Relaxed structures from a DFT study of C on Si's site near the interface of SiO2 on the polar faces of 4H-SiC

They can include metastable forms and reference structures, such as a clean host or a free molecule. Learned potentials proposed many of the starting structures, and made any amorphous part.

A periodic cell (C92H8O63Si119), relaxed in r2SCAN:
282
Lattice="11.0972 0 0 -0.4268 11.089 0 -0.8096 0.6209 25.9901" pbc="T T T"
C 4.058 4.634 0.51
C 3.17 7.624 0.633
C 7.96 1.039 0.744
C 4.933 1.631 0.653
C 0.97 5.3 0.73
C 6.156 6.861 0.705
C 8.274 9.027 0.705
C 10.848 0.112 0.767
C 1.885 2.38 0.76
C 10.011 3.05 0.787
C 7.03 3.888 0.781
C 9.182 6.066 0.815
C 0.182 8.288 0.806
C 5.304 9.813 0.789
C 2.317 10.557 0.764
Si 3.625 2.896 1.236
Si 2.751 5.852 1.176
Si 5.736 5.128 1.298
Si 4.878 8.083 1.341
Si 7.032 10.317 1.279
Si 1.458 0.66 1.381
Si 6.596 2.173 1.356
Si 0.604 3.577 1.384
Si 8.736 4.316 1.391
Si -0.227 6.584 1.436
Si 7.852 7.32 1.353
Si 1.895 8.815 1.35
Si 9.982 9.499 1.38
Si 4.034 11.04 1.367
Si 9.631 1.365 1.5
C 2.745 5.843 3.135
C 6.597 2.15 3.245
C 3.619 2.896 3.164
C 5.726 5.11 3.199
C 7.876 7.316 3.236
C 4.881 8.069 3.228
C 1.904 8.799 3.242
C 7.034 10.306 3.203
C 4.036 11.032 3.247
C 1.468 0.667 3.261
C 9.599 1.391 3.337
C 0.617 3.608 3.263
C 8.734 4.358 3.263
C -0.226 6.571 3.289
C 9.999 9.521 3.261
Si 5.308 3.385 3.845
Si 2.339 4.123 3.823
Si 4.444 6.338 3.829
Si 6.173 0.426 3.869
Si 3.185 1.176 3.858
Si 0.21 1.895 3.922
Si 8.3 2.643 3.905
Si 10.442 4.845 3.893
Si 7.437 5.594 3.857
Si 1.484 7.067 3.867
Si 9.58 7.803 3.89
Si 6.599 8.561 3.854
Si 3.607 9.302 3.873
Si 0.619 10.025 3.882
Si 8.726 10.753 3.903
C 5.312 3.378 5.745
C 2.341 4.123 5.734
C 7.438 5.596 5.746
C 4.445 6.34 5.733
C 6.176 0.414 5.762
C 3.186 1.17 5.761
C 0.202 1.898 5.795
C 8.302 2.655 5.797
C 10.441 4.85 5.769
C 1.467 7.066 5.776
C 9.583 7.811 5.769
C 6.607 8.547 5.768
C 3.609 9.296 5.769
C 0.623 10.029 5.776
C 8.726 10.762 5.783
Si 1.483 0.668 6.404
Si 9.58 1.407 6.392
Si 6.591 2.142 6.384
Si 3.612 2.891 6.387
Si 0.638 3.629 6.38
Si 8.734 4.399 6.405
Si 5.724 5.109 6.361
Si 2.75 5.842 6.388
Si -0.259 6.569 6.407
Si 7.894 7.299 6.4
Si 4.891 8.059 6.38
Si 1.902 8.791 6.396
Si 10.011 9.536 6.398
Si 7.022 10.27 6.404
Si 4.039 11.022 6.394
C 5.71 5.111 8.242
C 1.481 0.672 8.292
C 9.572 1.429 8.261
C 6.604 2.144 8.264
C 3.613 2.885 8.285
C 0.647 3.628 8.256
C 8.772 4.546 8.305
C 2.721 5.847 8.283
C -0.408 6.536 8.312
C 8.007 7.2 8.305
C 4.916 8.049 8.272
C 1.891 8.774 8.283
C 10.014 9.553 8.279
C 7.031 10.253 8.291
C 4.04 11.016 8.29
Si 7.007 3.902 8.845
C 9.16 6.122 8.837
Si 7.884 0.915 8.918
Si 4.89 1.659 8.942
Si 1.911 2.402 8.927
Si 10.04 3.16 8.859
Si 4.014 4.611 8.921
Si 0.996 5.348 8.919
Si 6.208 6.803 8.897
Si 3.193 7.557 8.92
Si 0.155 8.284 8.906
Si 8.328 9.008 8.909
Si 5.318 9.776 8.924
Si 2.325 10.515 8.918
Si -0.665 11.286 8.91
C 9.156 6.103 10.464
C 10.055 3.094 10.713
C 6.976 3.849 10.689
C 7.879 0.923 10.825
C 1.907 2.411 10.832
C 4.034 4.61 10.825
C 1.05 5.339 10.819
C 6.162 6.825 10.785
C 3.191 7.567 10.823
C 0.189 8.301 10.788
C 8.302 9.048 10.795
C 5.311 9.782 10.826
C 2.326 10.524 10.805
C -0.667 11.278 10.799
C 4.879 1.65 10.867
Si 8.733 4.37 11.048
Si -0.277 6.557 11.337
Si 7.893 7.287 11.331
Si 1.472 0.677 11.414
Si 6.604 2.165 11.447
Si 5.767 5.092 11.393
Si 1.893 8.799 11.419
Si 10.015 9.549 11.399
Si 7.023 10.279 11.437
Si 9.589 1.429 11.45
Si 3.6 2.902 11.503
Si 0.603 3.623 11.461
Si 2.76 5.843 11.456
Si 4.901 8.058 11.462
Si 4.022 10.997 11.479
C 8.745 4.379 12.781
C 7.911 7.271 13.242
C 1.476 0.681 13.271
C 5.812 5.085 13.272
C -0.3 6.539 13.25
C 1.876 8.799 13.294
C 10.017 9.568 13.265
C 7.022 10.283 13.325
C 9.583 1.462 13.427
C 6.622 2.184 13.378
C 0.564 3.631 13.412
C 2.778 5.861 13.361
C 4.919 8.055 13.403
C 4.02 10.983 13.402
C 3.583 2.923 13.466
Si 8.359 2.902 13.846
Si 10.193 4.806 13.828
Si 7.637 5.451 13.777
Si 9.595 7.819 13.826
Si 4.551 6.302 13.926
Si 1.405 7.072 13.876
Si 6.667 8.525 13.941
Si 0.617 10.049 13.891
Si 8.727 10.785 13.931
Si 6.172 0.432 13.963
Si 3.164 1.15 13.967
Si 0.224 1.879 13.998
Si 5.349 3.417 13.966
Si 2.246 4.197 14.048
Si 3.556 9.217 14.033
C 8.717 4.417 15.115
H 1.21 7.126 15.322
O 9.542 7.939 15.46
O 0.671 10.215 15.539
O 6.059 0.44 15.579
O 2.958 1.03 15.6
O 5.512 3.627 15.599
O 4.787 6.167 15.557
O 6.998 8.545 15.575
O 8.732 10.516 15.563
O 0.427 1.663 15.66
O 1.994 4.474 15.666
O 3.325 8.943 15.651
Si 8.491 8.998 16.119
Si 1.531 0.549 16.227
H 8.695 4.445 16.201
Si 5.186 4.918 16.524
Si 6.219 0.746 17.143
H 10.395 1.741 17.101
Si 2.397 5.133 17.101
O 2.432 6.75 17.084
Si 3.074 8.244 17.11
O 7.443 1.784 17.317
O 3.88 4.575 17.416
O 4.88 1.447 17.747
O 6.278 5.286 17.652
O 8.758 8.947 17.687
O 4.536 8.174 17.788
O 1.225 11.508 17.829
O 6.079 10.399 17.854
O 10.008 1.517 17.96
O 2.087 9.105 18.065
O 1.502 4.584 18.333
Si 8.601 2.151 18.386
O 8.727 3.773 18.509
Si 5.578 9.063 18.631
O 8.955 6.479 18.694
Si 8.393 7.984 18.93
Si 1.48 10.327 18.94
O 6.781 8.062 19.036
Si 4.558 2.213 19.144
Si 5.887 5.038 19.248
O 2.996 2.604 19.282
O 5.495 3.481 19.403
Si 8.706 5.074 19.478
Si 1.885 3.705 19.657
H 4.836 5.931 19.725
O 0.066 10.022 19.651
O 8.15 1.458 19.78
O 4.86 9.556 19.979
O 7.232 5.229 20.131
O 0.531 2.996 20.198
O 2.511 10.668 20.166
O 4.973 1.165 20.294
O 9.049 8.591 20.263
O 9.803 4.866 20.64
Si 4.063 10.765 20.671
Si 10.089 9.694 20.813
O 2.434 4.654 20.882
Si 8.664 1.168 21.279
Si -0.515 3.601 21.294
O 9.247 10.986 21.308
O 9.523 2.474 21.729
O 1.054 6.703 21.758
O -0.236 9.027 22.074
O 7.349 0.934 22.216
Si 1.651 5.251 22.179
O 4.521 10.666 22.224
O 0.408 4.221 22.497
Si 0.194 7.641 22.76
Si 5.621 11.523 23.071
O 9.966 6.796 23.205
O 2.531 5.512 23.514
O 5.217 1.569 23.836
O 8.831 4.461 24.105
O 1.14 7.922 24.052
O 4.108 3.7 24.233
O 9.764 2.033 24.321
O 5.08 5.989 24.318
O 3.934 8.181 24.275
O 6.676 8.245 24.286
O 2.389 10.117 24.341
O 8.707 10.377 24.338
O 6.158 10.652 24.309
O -0.001 11.237 24.34
O 2.62 1.584 24.376
Si 9.591 5.878 24.475
Si 3.677 5.177 24.613
Si 4.075 2.204 24.758
Si 5.32 7.513 24.827
Si 2.44 8.561 24.773
Si 7.314 9.671 24.841
Si 1.498 11.318 24.912
Si 9.631 11.627 24.892
Si 8.796 3.122 25.051
O 7.444 2.137 25.333
O -0.092 5.664 25.288
O 8.551 6.767 25.356
H 0.993 3.013 25.655
H 6.25 4.494 25.677
H -0.644 8.864 25.701
H 4.464 10.444 25.687

A periodic cell (C92H8O63Si119, charge +1, net moment 1 μB), relaxed in r2SCAN:
282
Lattice="11.0972 0 0 -0.4268 11.089 0 -0.8096 0.6209 25.9901" pbc="T T T"
C 4.064 4.636 0.501
C 3.176 7.628 0.626
C 7.964 1.041 0.743
C 4.938 1.636 0.65
C 0.975 5.303 0.725
C 6.162 6.864 0.699
C 8.28 9.029 0.703
C 10.853 0.115 0.767
C 1.888 2.384 0.759
C 10.016 3.052 0.787
C 7.036 3.89 0.778
C 9.188 6.068 0.813
C 0.187 8.292 0.805
C 5.309 9.817 0.787
C 2.322 10.563 0.758
Si 3.63 2.9 1.227
Si 2.758 5.855 1.16
Si 6.601 2.176 1.35
Si 5.74 5.13 1.285
Si 7.857 7.323 1.345
Si 4.884 8.086 1.33
Si 1.901 8.821 1.336
Si 7.038 10.32 1.273
Si 1.462 0.663 1.375
Si 0.608 3.581 1.379
Si 8.741 4.319 1.384
Si -0.222 6.588 1.431
Si 9.986 9.502 1.375
Si 4.038 11.045 1.359
Si 9.636 1.368 1.497
C 2.755 5.844 3.122
C 6.603 2.153 3.246
C 3.622 2.899 3.162
C 5.73 5.111 3.192
C 7.882 7.318 3.234
C 4.889 8.073 3.223
C 1.913 8.809 3.23
C 7.04 10.308 3.203
C 4.042 11.038 3.244
C 1.472 0.671 3.26
C 9.602 1.396 3.34
C 0.621 3.613 3.264
C 8.739 4.362 3.262
C -0.217 6.575 3.291
C 10.003 9.524 3.264
Si 5.311 3.386 3.837
Si 2.344 4.127 3.814
Si 7.439 5.595 3.84
Si 4.452 6.342 3.815
Si 1.504 7.075 3.839
Si 6.605 8.564 3.846
Si 6.179 0.428 3.862
Si 3.189 1.179 3.852
Si 0.214 1.899 3.918
Si 8.305 2.647 3.901
Si 10.446 4.848 3.887
Si 9.584 7.806 3.885
Si 3.616 9.309 3.86
Si 0.624 10.029 3.875
Si 8.731 10.757 3.901
C 5.313 3.377 5.744
C 2.344 4.128 5.733
C 7.432 5.594 5.735
C 4.457 6.343 5.725
C 1.506 7.08 5.741
C 6.185 0.415 5.762
C 3.189 1.171 5.76
C 0.205 1.903 5.797
C 8.306 2.666 5.805
C 10.442 4.859 5.777
C 9.587 7.808 5.78
C 6.617 8.545 5.773
C 3.623 9.305 5.76
C 0.628 10.031 5.775
C 8.731 10.767 5.787
Si 5.721 5.106 6.348
Si 1.485 0.671 6.4
Si 9.584 1.415 6.391
Si 6.592 2.142 6.377
Si 3.611 2.891 6.382
Si 0.641 3.633 6.377
Si 8.724 4.417 6.391
Si 2.767 5.845 6.374
Si -0.213 6.585 6.357
Si 7.891 7.282 6.384
Si 4.896 8.062 6.367
Si 1.92 8.804 6.382
Si 10.015 9.54 6.395
Si 7.03 10.271 6.402
Si 4.047 11.029 6.388
C 5.709 5.105 8.238
C -0.042 6.641 8.202
C 1.478 0.674 8.293
C 9.568 1.445 8.266
C 6.597 2.131 8.262
C 3.608 2.883 8.286
C 0.64 3.639 8.258
C 8.725 4.584 8.323
C 2.774 5.845 8.275
C 7.978 7.156 8.321
C 4.911 8.06 8.265
C 1.933 8.812 8.275
C 10.011 9.548 8.28
C 7.039 10.242 8.296
C 4.05 11.024 8.288
Si 7.884 0.91 8.924
Si 4.883 1.655 8.945
Si 1.904 2.401 8.929
Si 10.04 3.17 8.882
Si 6.953 3.868 8.855
Si 4.022 4.599 8.922
Si 1.071 5.337 8.913
C 8.768 6.007 8.947
Si 6.137 6.798 8.908
Si 3.196 7.566 8.919
Si 0.211 8.339 8.899
Si 8.33 9.001 8.931
Si 5.32 9.783 8.928
Si 2.341 10.536 8.919
Si -0.669 11.293 8.913
C 9.069 6.075 10.429
C 10.051 3.087 10.727
C 6.96 3.838 10.691
C 7.873 0.921 10.831
C 1.9 2.411 10.834
C 4.025 4.608 10.826
C 1.038 5.337 10.807
C 6.142 6.825 10.785
C 3.181 7.568 10.822
C 0.176 8.302 10.776
C 8.294 9.047 10.806
C 5.304 9.783 10.829
C 2.318 10.524 10.806
C -0.673 11.277 10.801
C 4.87 1.648 10.871
Si 8.717 4.326 11.072
Si -0.282 6.56 11.31
Si 1.467 0.677 11.42
Si 5.754 5.089 11.407
Si 7.858 7.309 11.36
Si 1.887 8.801 11.424
Si 10.009 9.552 11.405
Si 7.011 10.282 11.449
Si 9.582 1.419 11.465
Si 6.59 2.153 11.46
Si 3.592 2.899 11.512
Si 0.6 3.62 11.471
Si 2.753 5.846 11.462
Si 4.884 8.066 11.474
Si 4.012 10.997 11.489
C 8.729 4.379 12.794
C -0.326 6.537 13.219
C 7.894 7.271 13.249
C 1.467 0.682 13.273
C 5.801 5.085 13.277
C 1.863 8.798 13.295
C 10.008 9.568 13.266
C 7.012 10.284 13.332
C 9.575 1.461 13.435
C 6.612 2.183 13.385
C 0.554 3.633 13.414
C 2.766 5.86 13.361
C 4.907 8.057 13.407
C 4.01 10.982 13.406
C 3.574 2.923 13.47
Si 10.183 4.804 13.831
Si 7.621 5.45 13.791
Si 9.582 7.822 13.824
Si 8.347 2.897 13.862
Si 4.538 6.304 13.935
Si 1.388 7.069 13.865
Si 0.608 10.051 13.899
Si 8.718 10.782 13.942
Si 6.16 0.431 13.975
Si 3.154 1.149 13.975
Si 0.218 1.878 14.007
Si 5.337 3.416 13.978
Si 6.652 8.529 13.956
Si 3.543 9.217 14.043
Si 2.236 4.197 14.057
C 8.709 4.423 15.123
H 1.162 7.106 15.308
O 9.534 7.931 15.455
O 0.66 10.217 15.542
O 6.049 0.437 15.585
O 2.95 1.027 15.604
O 5.505 3.632 15.605
O 4.784 6.169 15.559
O 6.993 8.539 15.581
O 8.727 10.507 15.567
O 0.424 1.665 15.662
O 1.983 4.472 15.668
O 3.31 8.941 15.653
Si 8.487 8.99 16.13
Si 1.524 0.549 16.24
H 8.69 4.451 16.21
Si 5.178 4.922 16.536
H 10.397 1.76 17.119
Si 2.383 5.135 17.107
O 2.413 6.753 17.064
Si 3.064 8.243 17.118
Si 6.217 0.738 17.154
O 7.442 1.776 17.315
O 3.868 4.582 17.415
O 6.272 5.289 17.657
O 8.759 8.934 17.692
O 4.876 1.436 17.753
O 4.528 8.168 17.786
O 6.081 10.385 17.849
O 1.219 11.506 17.836
O 10.002 1.509 17.965
O 2.077 9.105 18.067
O 1.49 4.585 18.336
Si 8.595 2.147 18.391
O 8.723 3.77 18.505
Si 5.572 9.054 18.633
O 8.952 6.471 18.695
Si 8.388 7.975 18.939
O 6.775 8.053 19.034
Si 1.471 10.324 18.95
Si 4.553 2.209 19.149
O 2.992 2.604 19.272
Si 5.885 5.034 19.257
O 5.493 3.476 19.394
Si 8.706 5.067 19.481
O 0.054 10.018 19.649
Si 1.88 3.7 19.658
H 4.833 5.926 19.733
O 8.14 1.454 19.782
O 4.853 9.555 19.975
O 7.232 5.22 20.136
O 0.529 2.988 20.2
O 2.503 10.662 20.173
O 4.962 1.163 20.302
O 9.041 8.585 20.27
O 9.805 4.86 20.639
Si 4.057 10.76 20.675
Si 10.082 9.691 20.816
O 2.434 4.65 20.88
Si 8.66 1.165 21.281
Si -0.515 3.595 21.296
O 9.241 10.982 21.309
O 9.521 2.47 21.731
O 1.056 6.702 21.755
O -0.235 9.028 22.074
O 7.346 0.931 22.219
Si 1.651 5.248 22.175
O 4.521 10.657 22.226
O 0.409 4.219 22.498
Si 0.197 7.642 22.756
Si 5.62 11.517 23.069
O 9.97 6.798 23.204
O 2.533 5.51 23.51
O 5.218 1.561 23.838
O 1.145 7.924 24.048
O 8.83 4.465 24.107
O 4.124 3.703 24.229
O 9.769 2.037 24.322
O 5.086 5.993 24.313
O 3.942 8.186 24.27
O 6.687 8.245 24.283
O 2.396 10.124 24.337
O 8.712 10.379 24.338
O 6.16 10.65 24.312
O 0.002 11.24 24.338
O 2.62 1.595 24.375
Si 9.595 5.88 24.471
Si 3.684 5.178 24.602
Si 4.079 2.207 24.752
Si 5.326 7.516 24.817
Si 2.446 8.566 24.762
Si 7.32 9.672 24.835
Si 1.503 11.325 24.903
Si 9.635 11.63 24.888
Si 8.798 3.124 25.047
O 7.448 2.138 25.334
O -0.09 5.662 25.288
O 8.559 6.773 25.357
H 0.995 3.017 25.654
H 6.257 4.494 25.673
H -0.644 8.866 25.699
H 4.471 10.45 25.684

A periodic cell (C92H8O63Si119, charge +2), relaxed in r2SCAN:
282
Lattice="11.0972 0 0 -0.4268 11.089 0 -0.8096 0.6209 25.9901" pbc="T T T"
C 4.053 4.635 0.503
C 4.928 1.633 0.647
C 3.168 7.627 0.623
C 7.959 1.042 0.727
C 0.96 5.296 0.708
C 6.157 6.862 0.696
C 8.274 9.029 0.696
C 10.846 0.113 0.758
C 1.881 2.384 0.753
C 10.006 3.049 0.777
C 7.024 3.887 0.772
C 9.185 6.061 0.792
C 0.183 8.292 0.797
C 5.3 9.816 0.78
C 2.314 10.561 0.755
Si 3.62 2.901 1.227
Si 2.749 5.862 1.167
Si 6.585 2.176 1.347
Si 5.728 5.133 1.288
Si 7.845 7.332 1.346
Si 4.874 8.088 1.33
Si 1.896 8.823 1.341
Si 7.026 10.322 1.267
Si 1.453 0.663 1.372
Si 0.593 3.577 1.378
Si 8.728 4.314 1.381
Si -0.23 6.599 1.433
Si 9.976 9.506 1.372
Si 4.027 11.045 1.358
Si 9.627 1.367 1.493
C 2.74 5.844 3.127
C 6.596 2.149 3.238
C 3.616 2.897 3.159
C 5.723 5.11 3.192
C 7.877 7.316 3.228
C 4.88 8.07 3.22
C 1.902 8.802 3.235
C 7.033 10.307 3.194
C 4.034 11.033 3.241
C 1.466 0.669 3.255
C 9.597 1.393 3.332
C 0.614 3.61 3.257
C 8.731 4.359 3.255
C -0.227 6.571 3.28
C 9.999 9.523 3.256
Si 5.303 3.387 3.839
Si 2.335 4.126 3.818
Si 4.44 6.341 3.824
Si 6.594 8.566 3.848
Si 6.168 0.428 3.864
Si 3.181 1.179 3.853
Si 0.206 1.897 3.918
Si 8.296 2.645 3.899
Si 10.437 4.847 3.887
Si 7.431 5.596 3.851
Si 1.484 7.074 3.863
Si 9.576 7.81 3.887
Si 3.604 9.306 3.869
Si 0.617 10.03 3.878
Si 8.722 10.756 3.898
C 5.311 3.377 5.74
C 2.34 4.123 5.731
C 7.436 5.596 5.741
C 4.443 6.34 5.728
C 6.175 0.413 5.758
C 3.185 1.169 5.757
C 0.201 1.898 5.792
C 8.3 2.656 5.793
C 10.439 4.851 5.764
C 1.465 7.066 5.773
C 9.582 7.811 5.765
C 6.606 8.547 5.761
C 3.608 9.296 5.764
C 0.623 10.03 5.772
C 8.725 10.762 5.78
Si 1.483 0.668 6.402
Si 9.58 1.407 6.39
Si 6.59 2.14 6.382
Si 3.611 2.889 6.384
Si 0.636 3.629 6.378
Si 8.733 4.399 6.401
Si 5.724 5.107 6.357
Si 2.749 5.84 6.386
Si -0.259 6.569 6.406
Si 7.894 7.298 6.397
Si 4.891 8.057 6.377
Si 1.902 8.791 6.394
Si 10.013 9.536 6.396
Si 7.023 10.269 6.402
Si 4.039 11.021 6.392
C 5.708 5.113 8.238
C 1.479 0.674 8.29
C 9.57 1.428 8.261
C 6.602 2.144 8.262
C 3.611 2.887 8.283
C 0.644 3.631 8.257
C 8.77 4.55 8.303
C 2.721 5.848 8.28
C -0.412 6.537 8.311
C 8.005 7.201 8.301
C 4.915 8.049 8.268
C 1.889 8.774 8.281
C 10.012 9.553 8.276
C 7.029 10.253 8.289
C 4.038 11.017 8.288
Si 7.005 3.898 8.845
C 9.168 6.117 8.841
Si 7.883 0.912 8.922
Si 4.89 1.656 8.946
Si 1.912 2.4 8.931
Si 10.04 3.157 8.864
Si 4.015 4.609 8.923
Si 1.001 5.347 8.923
Si 6.209 6.802 8.897
Si 3.195 7.557 8.922
Si 0.157 8.283 8.91
Si 8.329 9.007 8.91
Si 5.319 9.773 8.927
Si 2.327 10.514 8.921
Si -0.663 11.284 8.913
C 9.158 6.103 10.459
C 10.056 3.093 10.719
C 6.971 3.847 10.687
C 7.878 0.923 10.825
C 1.906 2.413 10.832
C 4.032 4.611 10.824
C 1.05 5.34 10.819
C 6.162 6.825 10.782
C 3.191 7.568 10.822
C 0.188 8.303 10.787
C 8.302 9.047 10.793
C 5.309 9.783 10.825
C 2.324 10.524 10.804
C -0.669 11.281 10.799
C 4.876 1.651 10.868
Si 8.719 4.378 11.051
Si -0.281 6.562 11.347
Si 7.887 7.293 11.341
Si 1.468 0.682 11.423
Si 5.761 5.097 11.401
Si 1.889 8.803 11.429
Si 10.01 9.552 11.408
Si 7.017 10.282 11.447
Si 9.582 1.43 11.467
Si 6.598 2.167 11.458
Si 3.597 2.906 11.516
Si 0.6 3.628 11.475
Si 2.757 5.848 11.467
Si 4.897 8.062 11.473
Si 4.018 11 11.49
C 8.754 4.369 12.783
C 7.915 7.264 13.241
C 1.478 0.681 13.273
C 5.817 5.081 13.271
C -0.3 6.537 13.254
C 1.876 8.797 13.297
C 10.018 9.566 13.268
C 7.023 10.28 13.327
C 9.585 1.459 13.432
C 6.623 2.182 13.381
C 0.566 3.63 13.414
C 2.781 5.86 13.366
C 4.922 8.053 13.404
C 4.021 10.98 13.404
C 3.585 2.923 13.47
Si 10.193 4.807 13.841
Si 7.635 5.448 13.788
Si 9.594 7.82 13.839
Si 8.356 2.9 13.861
Si 4.552 6.302 13.94
Si 1.405 7.073 13.89
Si 0.616 10.051 13.904
Si 8.726 10.782 13.946
Si 6.169 0.431 13.978
Si 3.163 1.15 13.98
Si 0.225 1.879 14.013
Si 5.349 3.417 13.981
Si 6.666 8.525 13.955
Si 3.554 9.216 14.049
Si 2.244 4.2 14.065
C 8.713 4.42 15.119
H 1.205 7.127 15.334
O 9.54 7.938 15.466
O 0.668 10.219 15.544
O 6.056 0.435 15.586
O 2.958 1.028 15.605
O 5.521 3.632 15.604
O 4.797 6.164 15.56
O 7.001 8.54 15.578
O 8.731 10.512 15.569
O 0.433 1.666 15.664
O 1.982 4.478 15.671
O 3.32 8.934 15.655
Si 8.491 8.996 16.138
Si 1.532 0.55 16.245
H 8.689 4.449 16.205
Si 5.187 4.918 16.541
H 10.413 1.773 17.137
Si 2.39 5.132 17.115
O 2.429 6.748 17.08
Si 3.073 8.241 17.126
Si 6.224 0.74 17.157
O 7.452 1.776 17.308
O 3.873 4.568 17.41
O 6.276 5.288 17.664
O 8.758 8.946 17.7
O 4.886 1.445 17.753
O 4.538 8.17 17.787
O 1.226 11.51 17.839
O 6.084 10.389 17.855
O 10.009 1.513 17.975
O 2.083 9.108 18.066
O 1.496 4.577 18.34
Si 8.599 2.152 18.389
O 8.725 3.775 18.498
Si 5.579 9.056 18.639
O 8.957 6.477 18.691
Si 8.392 7.978 18.943
O 6.779 8.054 19.041
Si 1.475 10.325 18.951
Si 4.561 2.21 19.153
O 2.998 2.6 19.282
Si 5.891 5.036 19.266
O 5.497 3.478 19.407
Si 8.71 5.072 19.475
O 0.056 10.02 19.646
Si 1.884 3.694 19.663
H 4.837 5.928 19.74
O 8.136 1.464 19.781
O 4.853 9.55 19.98
O 7.24 5.225 20.139
O 0.534 2.982 20.209
O 2.503 10.663 20.176
O 4.971 1.158 20.301
O 9.045 8.585 20.276
O 9.812 4.862 20.632
Si 4.057 10.759 20.672
Si 10.082 9.699 20.812
O 2.433 4.65 20.886
Si 8.658 1.172 21.276
Si -0.517 3.597 21.293
O 9.239 10.989 21.307
O 9.516 2.477 21.734
O 1.055 6.708 21.753
O -0.235 9.042 22.076
O 7.347 0.934 22.222
Si 1.643 5.252 22.171
O 4.514 10.658 22.227
O 0.399 4.228 22.502
Si 0.194 7.652 22.744
Si 5.616 11.517 23.061
O 9.962 6.806 23.193
O 2.519 5.515 23.515
O 5.217 1.56 23.842
O 1.133 7.926 24.049
O 8.819 4.467 24.102
O 4.114 3.703 24.23
O 9.759 2.033 24.317
O 5.081 5.988 24.316
O 3.936 8.184 24.268
O 6.688 8.236 24.286
O 2.396 10.123 24.338
O 8.709 10.372 24.334
O 6.152 10.646 24.308
O -0.003 11.235 24.333
O 2.61 1.595 24.373
Si 9.585 5.881 24.446
Si 3.674 5.179 24.594
Si 4.071 2.204 24.742
Si 5.32 7.513 24.809
Si 2.438 8.564 24.752
Si 7.313 9.671 24.824
Si 1.498 11.322 24.894
Si 9.629 11.625 24.874
Si 8.79 3.122 25.034
O 7.438 2.135 25.329
O -0.105 5.686 25.287
O 8.561 6.774 25.356
H 0.988 3.018 25.647
H 6.243 4.491 25.667
H -0.643 8.866 25.691
H 4.462 10.446 25.677
